Relaxed structures from a DFT study of a neutral Al atom on Ga's site in H-covered GaP(001)-2×2

They can include metastable forms and reference structures, such as a clean host or a free molecule. Learned potentials proposed many of the starting structures, and made any amorphous part.

A slab (AlGa55H16P64), relaxed in r2SCAN+rVV10 with the first 28 atoms held:
136
Lattice="10.8736 0 0 0 10.8736 0 0 0 32.5" pbc="T T F"
H 0.59 0.59 6
H 6.027 0.59 6
H 2.128 2.128 6
H 7.565 2.128 6
H 4.846 4.846 6
H 10.283 4.846 6
H 0.59 6.027 6
H 6.027 6.027 6
H 2.128 7.565 6
H 7.565 7.565 6
H 4.846 10.283 6
H 10.283 10.283 6
P 1.359 1.359 6.929
P 6.796 1.359 6.929
P 4.078 4.078 6.929
P 9.514 4.078 6.929
P 1.359 6.796 6.929
P 6.796 6.796 6.929
P 4.078 9.514 6.929
P 9.514 9.514 6.929
Ga 2.718 0 8.288
Ga 8.155 0 8.288
Ga 0 2.718 8.288
Ga 5.437 2.718 8.288
Ga 2.718 5.437 8.288
Ga 8.155 5.437 8.288
Ga 0 8.155 8.288
Ga 5.437 8.155 8.288
P 4.072 1.39 9.646
P 9.504 1.394 9.646
P 1.39 4.072 9.646
P 6.831 4.068 9.646
P 4.068 6.831 9.646
P 9.508 6.827 9.646
P 1.394 9.504 9.646
P 6.827 9.508 9.646
Ga 0.028 0.028 10.974
Ga 5.465 0.028 10.988
Ga 2.776 2.776 11.027
Ga 8.213 2.776 11.04
Ga 0.028 5.465 10.988
Ga 5.464 5.464 10.974
Ga 2.776 8.213 11.04
Ga 8.212 8.213 11.027
P 1.393 1.393 12.338
P 6.83 6.83 12.338
P 6.83 1.393 12.359
P 4.128 4.128 12.373
P 9.565 4.128 12.393
P 1.393 6.83 12.359
P 4.128 9.565 12.393
P 9.565 9.565 12.373
Ga 8.198 0.04 13.725
Ga 2.746 0.055 13.725
Ga 0.055 2.745 13.725
Ga 5.476 2.761 13.725
Ga 2.761 5.477 13.725
Ga 8.182 5.492 13.725
Ga 0.039 8.197 13.725
Ga 5.491 8.182 13.725
P 4.103 1.415 15.085
P 9.566 1.39 15.085
P 1.415 4.104 15.083
P 6.827 4.128 15.083
P 4.129 6.827 15.085
P 9.54 6.852 15.085
P 6.852 9.541 15.083
P 1.39 9.565 15.083
Ga 5.477 0.039 16.404
Ga 8.199 2.762 16.411
Ga 0.039 5.475 16.405
Ga 2.762 8.199 16.411
Ga 0.04 0.038 16.476
Ga 2.761 2.763 16.482
Ga 5.477 5.475 16.476
Ga 8.198 8.2 16.482
P 6.836 1.4 17.749
P 1.399 6.836 17.749
P 9.557 4.119 17.755
P 4.12 9.557 17.754
P 1.4 1.4 17.851
P 4.12 4.12 17.855
P 6.837 6.836 17.851
P 9.557 9.557 17.855
Ga 2.799 0.009 19.162
Ga 8.162 0.082 19.161
Ga 5.513 2.72 19.161
Ga 0.003 2.792 19.163
Ga 8.235 5.444 19.162
Ga 2.725 5.518 19.161
Ga 0.076 8.156 19.161
Ga 5.439 8.23 19.162
P 4.178 1.344 20.529
P 9.496 1.459 20.529
P 6.892 4.063 20.515
P 1.346 4.174 20.514
P 9.614 6.778 20.527
P 4.06 6.897 20.527
P 1.457 9.5 20.513
P 6.782 9.612 20.513
Ga 0.046 0.037 21.715
Ga 2.759 2.767 21.719
Ga 5.48 5.475 21.715
Ga 8.193 8.2 21.715
Ga 5.489 0.032 22.035
Ga 8.185 2.769 22.037
Ga 0.051 5.467 22.035
Ga 2.749 8.207 22.035
P 1.401 1.401 23.007
P 4.126 4.117 23.017
P 6.835 6.839 23.007
P 9.561 9.551 23.006
P 6.838 1.398 23.48
P 9.555 4.119 23.471
P 1.402 6.835 23.469
P 4.119 9.557 23.469
Ga 2.689 0.257 24.59
Ga 0.11 2.54 24.589
Al 5.254 2.829 24.613
Ga 2.979 5.413 24.597
Ga 8.126 5.699 24.588
Ga 5.545 7.981 24.589
Ga 10.697 8.258 24.588
Ga 8.422 10.844 24.584
P 2.032 3.489 25.71
P 6.202 4.764 25.723
P 7.473 8.922 25.704
P 0.767 10.182 25.704
P 10.075 0.881 26.011
P 3.586 1.909 26.024
P 4.63 6.334 26.02
P 9.039 7.352 26.012
H 1.683 3.821 27.04
H 7.138 9.26 27.035
H 1.107 9.85 27.035
H 6.565 4.463 27.056

A slab (AlGa55H16P64), relaxed in r2SCAN+rVV10 with the first 28 atoms held:
136
Lattice="10.8736 0 0 0 10.8736 0 0 0 32.5" pbc="T T F"
H 0.59 0.59 6
H 6.027 0.59 6
H 2.128 2.128 6
H 7.565 2.128 6
H 4.846 4.846 6
H 10.283 4.846 6
H 0.59 6.027 6
H 6.027 6.027 6
H 2.128 7.565 6
H 7.565 7.565 6
H 4.846 10.283 6
H 10.283 10.283 6
P 1.359 1.359 6.929
P 6.796 1.359 6.929
P 4.078 4.078 6.929
P 9.514 4.078 6.929
P 1.359 6.796 6.929
P 6.796 6.796 6.929
P 4.078 9.514 6.929
P 9.514 9.514 6.929
Ga 2.718 0 8.288
Ga 8.155 0 8.288
Ga 0 2.718 8.288
Ga 5.437 2.718 8.288
Ga 2.718 5.437 8.288
Ga 8.155 5.437 8.288
Ga 0 8.155 8.288
Ga 5.437 8.155 8.288
P 4.072 1.39 9.646
P 9.504 1.394 9.646
P 1.39 4.072 9.646
P 6.831 4.068 9.646
P 4.068 6.831 9.646
P 9.508 6.827 9.646
P 1.394 9.505 9.646
P 6.827 9.509 9.646
Ga 0.028 0.028 10.974
Ga 5.465 0.028 10.988
Ga 2.776 2.776 11.027
Ga 8.213 2.776 11.04
Ga 0.028 5.465 10.988
Ga 5.464 5.464 10.974
Ga 2.776 8.213 11.04
Ga 8.213 8.213 11.027
P 1.393 1.393 12.338
P 6.83 6.83 12.338
P 6.83 1.393 12.359
P 4.128 4.128 12.373
P 9.565 4.128 12.393
P 1.393 6.83 12.359
P 4.128 9.565 12.393
P 9.565 9.565 12.373
Ga 8.198 0.04 13.725
Ga 2.746 0.055 13.725
Ga 0.054 2.745 13.725
Ga 5.476 2.761 13.725
Ga 2.761 5.477 13.725
Ga 8.182 5.492 13.725
Ga 0.039 8.198 13.725
Ga 5.491 8.182 13.725
P 4.103 1.415 15.084
P 9.565 1.39 15.085
P 1.415 4.104 15.083
P 6.827 4.129 15.084
P 4.129 6.827 15.085
P 9.54 6.852 15.084
P 6.852 9.541 15.083
P 1.39 9.565 15.084
Ga 5.476 0.039 16.403
Ga 8.198 2.763 16.411
Ga 0.04 5.476 16.404
Ga 2.762 8.199 16.411
Ga 0.04 0.039 16.476
Ga 2.761 2.763 16.482
Ga 5.477 5.475 16.477
Ga 8.198 8.2 16.482
P 6.836 1.399 17.749
P 1.399 6.836 17.749
P 9.558 4.12 17.754
P 4.12 9.558 17.754
P 1.4 1.4 17.851
P 4.119 4.12 17.855
P 6.837 6.837 17.851
P 9.557 9.557 17.856
Ga 2.799 0.008 19.163
Ga 8.162 0.082 19.163
Ga 5.513 2.717 19.161
Ga 0.002 2.793 19.163
Ga 8.237 5.445 19.161
Ga 2.723 5.519 19.161
Ga 0.076 8.156 19.162
Ga 5.439 8.232 19.162
P 4.177 1.342 20.529
P 9.499 1.458 20.53
P 6.897 4.06 20.513
P 1.345 4.174 20.515
P 9.615 6.78 20.529
P 4.057 6.9 20.528
P 1.455 9.502 20.515
P 6.782 9.612 20.515
Ga 0.045 0.037 21.718
Ga 2.752 2.761 21.719
Al 5.482 5.474 21.719
Ga 8.196 8.205 21.719
Ga 5.488 0.031 22.037
Ga 8.189 2.768 22.037
Ga 0.051 5.468 22.037
Ga 2.746 8.211 22.037
P 1.399 1.399 23.012
P 4.116 4.116 23.011
P 6.841 6.841 23.01
P 9.557 9.558 23.013
P 6.837 1.401 23.473
P 9.556 4.12 23.473
P 1.4 6.838 23.473
P 4.119 9.556 23.473
Ga 2.693 0.261 24.594
Ga 0.108 2.541 24.593
Ga 5.257 2.825 24.595
Ga 2.978 5.411 24.594
Ga 8.131 5.7 24.595
Ga 5.546 7.979 24.594
Ga 10.696 8.263 24.593
Ga 8.415 10.849 24.593
P 2.034 3.485 25.711
P 6.204 4.753 25.71
P 7.472 8.923 25.711
P 0.768 10.189 25.709
P 10.073 0.884 26.017
P 3.601 1.916 26.021
P 4.636 6.321 26.017
P 9.04 7.356 26.021
H 1.697 3.82 27.043
H 6.54 4.417 27.042
H 7.135 9.26 27.043
H 1.103 9.854 27.042

A slab (AlGa55H16P64), relaxed in r2SCAN+rVV10 with the first 28 atoms held:
136
Lattice="10.8736 0 0 0 10.8736 0 0 0 32.5" pbc="T T F"
H 0.59 0.59 6
H 6.027 0.59 6
H 2.128 2.128 6
H 7.565 2.128 6
H 4.846 4.846 6
H 10.283 4.846 6
H 0.59 6.027 6
H 6.027 6.027 6
H 2.128 7.565 6
H 7.565 7.565 6
H 4.846 10.283 6
H 10.283 10.283 6
P 1.359 1.359 6.929
P 6.796 1.359 6.929
P 4.078 4.078 6.929
P 9.514 4.078 6.929
P 1.359 6.796 6.929
P 6.796 6.796 6.929
P 4.078 9.514 6.929
P 9.514 9.514 6.929
Ga 2.718 0 8.288
Ga 8.155 0 8.288
Ga 0 2.718 8.288
Ga 5.437 2.718 8.288
Ga 2.718 5.437 8.288
Ga 8.155 5.437 8.288
Ga 0 8.155 8.288
Ga 5.437 8.155 8.288
P 4.072 1.39 9.646
P 9.505 1.394 9.646
P 1.39 4.072 9.646
P 6.831 4.068 9.646
P 4.068 6.831 9.646
P 9.508 6.827 9.646
P 1.394 9.505 9.646
P 6.827 9.508 9.646
Ga 0.028 0.028 10.974
Ga 5.465 0.028 10.988
Ga 2.776 2.776 11.027
Ga 8.213 2.776 11.039
Ga 0.028 5.465 10.988
Ga 5.464 5.464 10.974
Ga 2.776 8.213 11.04
Ga 8.213 8.213 11.027
P 1.393 1.393 12.338
P 6.83 6.83 12.338
P 6.83 1.393 12.358
P 4.128 4.128 12.373
P 9.565 4.128 12.393
P 1.393 6.83 12.359
P 4.128 9.565 12.393
P 9.565 9.565 12.373
Ga 8.198 0.04 13.725
Ga 2.746 0.055 13.725
Ga 0.054 2.745 13.725
Ga 5.476 2.761 13.725
Ga 2.761 5.477 13.725
Ga 8.183 5.492 13.725
Ga 0.04 8.197 13.725
Ga 5.491 8.182 13.725
P 4.104 1.415 15.084
P 9.566 1.39 15.085
P 1.414 4.104 15.083
P 6.827 4.128 15.084
P 4.129 6.827 15.085
P 9.541 6.852 15.085
P 6.851 9.541 15.083
P 1.391 9.565 15.084
Ga 5.477 0.039 16.405
Ga 8.198 2.762 16.411
Ga 0.039 5.476 16.405
Ga 2.762 8.199 16.412
Ga 0.04 0.038 16.476
Ga 2.761 2.763 16.48
Ga 5.477 5.476 16.476
Ga 8.198 8.2 16.48
P 1.401 1.4 17.849
P 6.837 1.4 17.75
P 9.556 4.12 17.755
P 1.399 6.836 17.75
P 6.836 6.838 17.849
P 4.12 9.557 17.755
P 4.119 4.12 17.854
P 9.557 9.555 17.854
Ga 2.799 0.009 19.163
Ga 8.164 0.08 19.161
Ga 5.511 2.721 19.16
Ga 0.004 2.791 19.161
Ga 8.233 5.447 19.16
Ga 2.725 5.518 19.163
Ga 0.076 8.156 19.163
Ga 5.44 8.23 19.163
P 4.178 1.343 20.529
P 9.497 1.46 20.529
P 6.893 4.063 20.514
P 1.345 4.174 20.515
P 9.614 6.779 20.529
P 4.06 6.897 20.529
P 1.457 9.5 20.514
P 6.783 9.611 20.515
Ga 0.046 0.036 21.717
Ga 2.756 2.764 21.719
Ga 5.481 5.475 21.716
Ga 8.193 8.201 21.719
Ga 5.488 0.031 22.038
Al 8.187 2.77 22.042
Ga 0.052 5.468 22.038
Ga 2.75 8.207 22.037
P 1.401 1.4 23.011
P 4.119 4.119 23.011
P 6.837 6.837 23.011
P 9.556 9.556 23.011
P 6.836 1.399 23.48
P 9.558 4.121 23.48
P 1.401 6.838 23.471
P 4.119 9.556 23.472
Ga 2.694 0.261 24.592
Ga 0.111 2.541 24.596
Ga 5.257 2.827 24.596
Ga 2.979 5.412 24.592
Ga 8.13 5.7 24.596
Ga 5.545 7.978 24.591
Ga 10.696 8.263 24.592
Ga 8.416 10.846 24.596
P 2.035 3.486 25.71
P 6.203 4.754 25.71
P 7.47 8.922 25.71
P 0.769 10.188 25.708
P 10.075 0.882 26.018
P 3.602 1.917 26.019
P 4.635 6.322 26.016
P 9.04 7.355 26.019
H 1.699 3.822 27.042
H 6.538 4.419 27.043
H 7.134 9.259 27.042
H 1.106 9.851 27.04

A slab (AlGa55H16P64), relaxed in r2SCAN+rVV10 with the first 28 atoms held:
136
Lattice="10.8736 0 0 0 10.8736 0 0 0 32.5" pbc="T T F"
H 0.59 0.59 6
H 6.027 0.59 6
H 2.128 2.128 6
H 7.565 2.128 6
H 4.846 4.846 6
H 10.283 4.846 6
H 0.59 6.027 6
H 6.027 6.027 6
H 2.128 7.565 6
H 7.565 7.565 6
H 4.846 10.283 6
H 10.283 10.283 6
P 1.359 1.359 6.929
P 6.796 1.359 6.929
P 4.078 4.078 6.929
P 9.514 4.078 6.929
P 1.359 6.796 6.929
P 6.796 6.796 6.929
P 4.078 9.514 6.929
P 9.514 9.514 6.929
Ga 2.718 0 8.288
Ga 8.155 0 8.288
Ga 0 2.718 8.288
Ga 5.437 2.718 8.288
Ga 2.718 5.437 8.288
Ga 8.155 5.437 8.288
Ga 0 8.155 8.288
Ga 5.437 8.155 8.288
P 4.072 1.39 9.646
P 9.504 1.394 9.646
P 1.39 4.072 9.646
P 6.831 4.068 9.646
P 4.068 6.831 9.646
P 9.509 6.827 9.646
P 1.394 9.504 9.646
P 6.827 9.509 9.646
Ga 0.028 0.027 10.974
Ga 5.465 0.028 10.988
Ga 2.776 2.776 11.027
Ga 8.213 2.776 11.04
Ga 0.028 5.465 10.988
Ga 5.464 5.464 10.974
Ga 2.776 8.213 11.04
Ga 8.213 8.213 11.027
P 1.393 1.393 12.338
P 6.83 6.83 12.338
P 6.83 1.393 12.359
P 4.128 4.128 12.373
P 9.565 4.129 12.393
P 1.393 6.83 12.359
P 4.128 9.565 12.393
P 9.565 9.565 12.373
Ga 8.198 0.04 13.725
Ga 2.746 0.055 13.725
Ga 0.055 2.745 13.724
Ga 5.476 2.76 13.726
Ga 2.761 5.477 13.725
Ga 8.182 5.492 13.725
Ga 0.039 8.197 13.726
Ga 5.491 8.182 13.724
P 4.104 1.415 15.085
P 9.567 1.39 15.084
P 1.414 4.104 15.082
P 6.828 4.128 15.084
P 4.129 6.828 15.084
P 9.54 6.852 15.086
P 6.852 9.539 15.082
P 1.391 9.565 15.084
Ga 5.477 0.037 16.404
Ga 8.2 2.761 16.41
Ga 0.039 5.476 16.406
Ga 2.762 8.199 16.412
Ga 0.04 0.039 16.477
Ga 2.759 2.764 16.481
Ga 5.477 5.477 16.475
Ga 8.198 8.2 16.483
P 6.836 1.399 17.749
P 9.557 4.12 17.756
P 1.397 6.839 17.751
P 4.12 9.556 17.756
P 1.4 1.4 17.852
P 4.117 4.124 17.855
P 6.837 6.837 17.852
P 9.556 9.557 17.857
Ga 2.797 0.006 19.164
Ga 8.162 0.082 19.164
Al 5.51 2.722 19.165
Ga 0.003 2.793 19.164
Ga 8.238 5.447 19.164
Ga 2.722 5.522 19.162
Ga 0.075 8.157 19.164
Ga 5.44 8.229 19.164
P 4.179 1.337 20.534
P 9.498 1.459 20.531
P 6.899 4.062 20.519
P 1.347 4.174 20.516
P 9.616 6.78 20.531
P 4.061 6.895 20.531
P 1.456 9.499 20.516
P 6.783 9.61 20.517
Ga 0.046 0.037 21.719
Ga 2.756 2.762 21.721
Ga 5.484 5.474 21.72
Ga 8.194 8.2 21.72
Ga 5.489 0.027 22.042
Ga 8.191 2.77 22.042
Ga 0.053 5.467 22.038
Ga 2.751 8.206 22.039
P 1.4 1.401 23.013
P 4.12 4.119 23.012
P 6.837 6.838 23.013
P 9.557 9.556 23.012
P 6.839 1.4 23.474
P 9.558 4.119 23.476
P 1.402 6.837 23.473
P 4.119 9.554 23.477
Ga 2.694 0.261 24.594
Ga 0.109 2.54 24.596
Ga 5.26 2.826 24.593
Ga 2.98 5.411 24.593
Ga 8.13 5.697 24.594
Ga 5.545 7.977 24.596
Ga 10.697 8.263 24.593
Ga 8.417 10.848 24.594
P 2.035 3.485 25.71
P 6.205 4.751 25.71
P 7.471 8.923 25.71
P 0.769 10.188 25.71
P 10.073 0.883 26.019
P 3.604 1.917 26.018
P 4.637 6.319 26.019
P 9.04 7.354 26.018
H 1.701 3.821 27.042
H 6.542 4.414 27.042
H 7.137 9.258 27.043
H 1.104 9.852 27.042

A slab (AlGa55H16P64), relaxed in r2SCAN+rVV10 with the first 28 atoms held:
136
Lattice="10.8736 0 0 0 10.8736 0 0 0 32.5" pbc="T T F"
H 0.59 0.59 6
H 6.027 0.59 6
H 2.128 2.128 6
H 7.565 2.128 6
H 4.846 4.846 6
H 10.283 4.846 6
H 0.59 6.027 6
H 6.027 6.027 6
H 2.128 7.565 6
H 7.565 7.565 6
H 4.846 10.283 6
H 10.283 10.283 6
P 1.359 1.359 6.929
P 6.796 1.359 6.929
P 4.078 4.078 6.929
P 9.514 4.078 6.929
P 1.359 6.796 6.929
P 6.796 6.796 6.929
P 4.078 9.514 6.929
P 9.514 9.514 6.929
Ga 2.718 0 8.288
Ga 8.155 0 8.288
Ga 0 2.718 8.288
Ga 5.437 2.718 8.288
Ga 2.718 5.437 8.288
Ga 8.155 5.437 8.288
Ga 0 8.155 8.288
Ga 5.437 8.155 8.288
P 4.071 1.391 9.646
P 9.505 1.394 9.646
P 1.391 4.072 9.646
P 6.831 4.068 9.646
P 4.068 6.831 9.646
P 9.508 6.827 9.646
P 1.394 9.505 9.646
P 6.827 9.508 9.646
Ga 0.028 0.028 10.975
Ga 5.465 0.028 10.986
Ga 2.776 2.776 11.027
Ga 8.213 2.776 11.04
Ga 0.028 5.465 10.986
Ga 5.464 5.464 10.974
Ga 2.776 8.213 11.04
Ga 8.212 8.213 11.027
P 1.393 1.393 12.339
P 6.83 6.83 12.339
P 6.83 1.392 12.358
P 4.128 4.128 12.373
P 9.566 4.128 12.392
P 1.392 6.83 12.358
P 4.128 9.566 12.392
P 9.565 9.565 12.374
Ga 8.197 0.04 13.726
Ga 2.746 0.055 13.726
Ga 0.055 2.745 13.726
Ga 5.477 2.758 13.724
Ga 2.759 5.477 13.724
Ga 8.185 5.491 13.724
Ga 0.039 8.197 13.726
Ga 5.49 8.184 13.724
P 4.104 1.415 15.086
P 9.566 1.389 15.086
P 1.415 4.104 15.085
P 6.829 4.127 15.083
P 4.127 6.829 15.084
P 9.541 6.852 15.086
P 6.852 9.541 15.085
P 1.39 9.566 15.085
Ga 5.476 0.039 16.407
Ga 8.2 2.761 16.412
Ga 0.04 5.476 16.407
Ga 2.76 8.201 16.412
Ga 0.04 0.039 16.478
Ga 2.759 2.761 16.484
Al 5.477 5.476 16.479
Ga 8.2 8.202 16.485
P 6.837 1.399 17.752
P 9.557 4.12 17.757
P 1.399 6.837 17.752
P 4.12 9.557 17.757
P 1.399 1.399 17.853
P 4.118 4.118 17.861
P 6.839 6.839 17.856
P 9.558 9.558 17.857
Ga 2.799 0.009 19.165
Ga 8.162 0.082 19.165
Ga 5.513 2.717 19.167
Ga 0.003 2.793 19.165
Ga 8.238 5.446 19.167
Ga 2.723 5.518 19.167
Ga 0.076 8.156 19.165
Ga 5.44 8.232 19.167
P 4.177 1.341 20.533
P 9.497 1.46 20.531
P 6.893 4.063 20.517
P 1.344 4.174 20.519
P 9.616 6.78 20.533
P 4.06 6.897 20.532
P 1.457 9.5 20.517
P 6.782 9.613 20.519
Ga 0.045 0.037 21.719
Ga 2.756 2.764 21.721
Ga 5.482 5.474 21.719
Ga 8.193 8.201 21.721
Ga 5.488 0.031 22.041
Ga 8.186 2.771 22.04
Ga 0.052 5.468 22.04
Ga 2.75 8.207 22.04
P 1.401 1.4 23.012
P 4.119 4.119 23.013
P 6.837 6.837 23.012
P 9.556 9.556 23.013
P 6.838 1.401 23.475
P 9.556 4.119 23.475
P 1.401 6.838 23.475
P 4.119 9.556 23.475
Ga 2.693 0.261 24.594
Ga 0.108 2.541 24.594
Ga 5.259 2.827 24.594
Ga 2.979 5.412 24.594
Ga 8.13 5.698 24.594
Ga 5.545 7.977 24.594
Ga 10.696 8.264 24.594
Ga 8.416 10.849 24.594
P 2.034 3.486 25.709
P 6.205 4.752 25.711
P 7.47 8.923 25.71
P 0.768 10.189 25.71
P 10.073 0.884 26.018
P 3.603 1.918 26.018
P 4.636 6.321 26.019
P 9.039 7.355 26.018
H 1.699 3.822 27.042
H 6.541 4.416 27.042
H 7.134 9.259 27.042
H 1.103 9.853 27.042

A slab (AlGa55H16P64), relaxed in r2SCAN+rVV10 with the first 28 atoms held:
136
Lattice="10.8736 0 0 0 10.8736 0 0 0 32.5" pbc="T T F"
H 0.59 0.59 6
H 6.027 0.59 6
H 2.128 2.128 6
H 7.565 2.128 6
H 4.846 4.846 6
H 10.283 4.846 6
H 0.59 6.027 6
H 6.027 6.027 6
H 2.128 7.565 6
H 7.565 7.565 6
H 4.846 10.283 6
H 10.283 10.283 6
P 1.359 1.359 6.929
P 6.796 1.359 6.929
P 4.078 4.078 6.929
P 9.514 4.078 6.929
P 1.359 6.796 6.929
P 6.796 6.796 6.929
P 4.078 9.514 6.929
P 9.514 9.514 6.929
Ga 2.718 0 8.288
Ga 8.155 0 8.288
Ga 0 2.718 8.288
Ga 5.437 2.718 8.288
Ga 2.718 5.437 8.288
Ga 8.155 5.437 8.288
Ga 0 8.155 8.288
Ga 5.437 8.155 8.288
P 4.072 1.39 9.646
P 9.504 1.394 9.646
P 1.39 4.072 9.646
P 6.831 4.068 9.646
P 4.068 6.831 9.646
P 9.509 6.827 9.646
P 1.394 9.504 9.646
P 6.827 9.509 9.646
Ga 0.028 0.028 10.974
Ga 5.465 0.028 10.988
Ga 2.776 2.776 11.026
Ga 8.213 2.776 11.04
Ga 0.028 5.465 10.988
Ga 5.464 5.464 10.974
Ga 2.776 8.213 11.041
Ga 8.212 8.213 11.026
P 1.394 1.393 12.337
P 6.83 6.831 12.338
P 6.83 1.393 12.359
P 4.127 4.128 12.372
P 9.565 4.129 12.394
P 1.393 6.83 12.36
P 4.128 9.565 12.394
P 9.565 9.564 12.372
Ga 8.198 0.038 13.724
Ga 2.746 0.055 13.726
Ga 0.057 2.745 13.724
Ga 5.474 2.761 13.724
Ga 2.761 5.477 13.726
Ga 8.182 5.494 13.724
Ga 0.039 8.197 13.726
Ga 5.492 8.182 13.726
P 4.103 1.415 15.086
P 9.568 1.388 15.084
P 1.415 4.104 15.085
P 6.825 4.131 15.083
P 4.128 6.828 15.086
P 9.541 6.852 15.086
P 6.851 9.541 15.085
P 1.392 9.564 15.085
Ga 5.474 0.036 16.407
Al 8.198 2.762 16.413
Ga 0.042 5.478 16.407
Ga 2.761 8.199 16.413
Ga 0.043 0.036 16.477
Ga 2.761 2.763 16.484
Ga 5.475 5.478 16.477
Ga 8.198 8.2 16.484
P 6.834 1.397 17.754
P 9.559 4.122 17.759
P 1.401 6.837 17.753
P 4.119 9.556 17.757
P 1.4 1.4 17.853
P 4.12 4.12 17.858
P 6.836 6.837 17.853
P 9.557 9.557 17.858
Ga 2.798 0.009 19.165
Ga 8.161 0.08 19.167
Ga 5.511 2.718 19.167
Ga 0.005 2.794 19.167
Ga 8.236 5.447 19.167
Ga 2.725 5.518 19.165
Ga 0.076 8.156 19.165
Ga 5.44 8.23 19.165
P 4.176 1.342 20.534
P 9.497 1.46 20.532
P 6.893 4.063 20.517
P 1.347 4.174 20.519
P 9.614 6.781 20.533
P 4.06 6.896 20.532
P 1.456 9.5 20.517
P 6.782 9.61 20.519
Ga 0.045 0.037 21.72
Ga 2.756 2.764 21.723
Ga 5.482 5.474 21.72
Ga 8.193 8.201 21.723
Ga 5.488 0.031 22.04
Ga 8.186 2.771 22.04
Ga 0.052 5.468 22.04
Ga 2.75 8.207 22.04
P 1.4 1.4 23.013
P 4.12 4.119 23.014
P 6.837 6.837 23.013
P 9.556 9.557 23.014
P 6.837 1.401 23.475
P 9.556 4.119 23.475
P 1.401 6.838 23.475
P 4.119 9.556 23.475
Ga 2.693 0.261 24.595
Ga 0.108 2.541 24.595
Ga 5.259 2.827 24.595
Ga 2.979 5.412 24.595
Ga 8.13 5.697 24.595
Ga 5.545 7.977 24.594
Ga 10.696 8.264 24.595
Ga 8.416 10.849 24.595
P 2.034 3.486 25.71
P 6.205 4.752 25.711
P 7.47 8.923 25.71
P 0.768 10.189 25.711
P 10.073 0.884 26.019
P 3.602 1.918 26.019
P 4.636 6.321 26.019
P 9.039 7.355 26.018
H 1.699 3.822 27.042
H 6.54 4.416 27.043
H 7.134 9.259 27.042
H 1.103 9.853 27.043

A slab (AlGa55H16P64), relaxed in r2SCAN+rVV10 with the first 28 atoms held:
136
Lattice="10.8736 0 0 0 10.8736 0 0 0 32.5" pbc="T T F"
H 0.59 0.59 6
H 6.027 0.59 6
H 2.128 2.128 6
H 7.565 2.128 6
H 4.846 4.846 6
H 10.283 4.846 6
H 0.59 6.027 6
H 6.027 6.027 6
H 2.128 7.565 6
H 7.565 7.565 6
H 4.846 10.283 6
H 10.283 10.283 6
P 1.359 1.359 6.929
P 6.796 1.359 6.929
P 4.078 4.078 6.929
P 9.514 4.078 6.929
P 1.359 6.796 6.929
P 6.796 6.796 6.929
P 4.078 9.514 6.929
P 9.514 9.514 6.929
Ga 2.718 0 8.288
Ga 8.155 0 8.288
Ga 0 2.718 8.288
Ga 5.437 2.718 8.288
Ga 2.718 5.437 8.288
Ga 8.155 5.437 8.288
Ga 0 8.155 8.288
Ga 5.437 8.155 8.288
P 4.072 1.39 9.646
P 9.506 1.394 9.645
P 1.389 4.072 9.646
P 6.831 4.068 9.646
P 4.067 6.832 9.645
P 9.509 6.827 9.646
P 1.394 9.505 9.646
P 6.828 9.507 9.645
Ga 0.028 0.028 10.975
Ga 5.465 0.025 10.986
Ga 2.774 2.777 11.026
Ga 8.215 2.775 11.039
Ga 0.028 5.464 10.989
Ga 5.464 5.467 10.973
Ga 2.776 8.213 11.041
Ga 8.213 8.212 11.028
P 1.393 1.393 12.34
P 6.83 6.83 12.34
P 6.832 1.39 12.357
P 4.127 4.131 12.373
P 9.565 4.128 12.394
P 1.392 6.831 12.36
P 4.128 9.565 12.394
P 9.566 9.564 12.374
Ga 8.2 0.038 13.726
Ga 2.744 0.053 13.728
Ga 0.054 2.745 13.727
Al 5.477 2.76 13.727
Ga 2.759 5.479 13.727
Ga 8.184 5.494 13.728
Ga 0.039 8.197 13.728
Ga 5.491 8.182 13.727
P 4.101 1.414 15.09
P 9.565 1.39 15.087
P 1.414 4.104 15.086
P 6.829 4.131 15.088
P 4.128 6.828 15.088
P 9.541 6.853 15.088
P 6.851 9.541 15.086
P 1.389 9.564 15.086
Ga 5.475 0.037 16.41
Ga 8.2 2.763 16.416
Ga 0.039 5.476 16.408
Ga 2.762 8.199 16.414
Ga 0.04 0.039 16.479
Ga 2.758 2.762 16.487
Ga 5.477 5.478 16.481
Ga 8.197 8.2 16.485
P 6.836 1.4 17.753
P 9.558 4.12 17.759
P 1.4 6.836 17.753
P 4.12 9.556 17.759
P 1.398 1.4 17.856
P 4.12 4.12 17.859
P 6.836 6.838 17.856
P 9.556 9.557 17.858
Ga 2.798 0.009 19.166
Ga 8.162 0.082 19.166
Ga 5.513 2.72 19.165
Ga 0.002 2.793 19.168
Ga 8.235 5.445 19.166
Ga 2.725 5.519 19.166
Ga 0.076 8.156 19.165
Ga 5.439 8.23 19.168
P 4.177 1.343 20.532
P 9.496 1.46 20.533
P 6.893 4.063 20.518
P 1.346 4.175 20.518
P 9.614 6.78 20.532
P 4.06 6.896 20.533
P 1.456 9.5 20.518
P 6.782 9.612 20.518
Ga 0.045 0.037 21.72
Ga 2.756 2.764 21.721
Ga 5.482 5.474 21.72
Ga 8.193 8.201 21.721
Ga 5.488 0.032 22.04
Ga 8.186 2.771 22.04
Ga 0.051 5.468 22.039
Ga 2.749 8.208 22.04
P 1.4 1.401 23.012
P 4.119 4.119 23.014
P 6.837 6.838 23.013
P 9.556 9.556 23.013
P 6.837 1.401 23.475
P 9.556 4.12 23.475
P 1.4 6.838 23.475
P 4.119 9.556 23.475
Ga 2.693 0.261 24.595
Ga 0.108 2.541 24.594
Ga 5.259 2.827 24.595
Ga 2.979 5.412 24.594
Ga 8.13 5.698 24.594
Ga 5.545 7.978 24.594
Ga 10.696 8.264 24.595
Ga 8.416 10.849 24.594
P 2.034 3.486 25.71
P 6.204 4.752 25.711
P 7.47 8.923 25.71
P 0.768 10.189 25.711
P 10.073 0.884 26.018
P 3.602 1.918 26.019
P 4.636 6.321 26.018
P 9.039 7.355 26.018
H 1.698 3.822 27.042
H 6.54 4.417 27.043
H 7.134 9.259 27.042
H 1.103 9.854 27.043
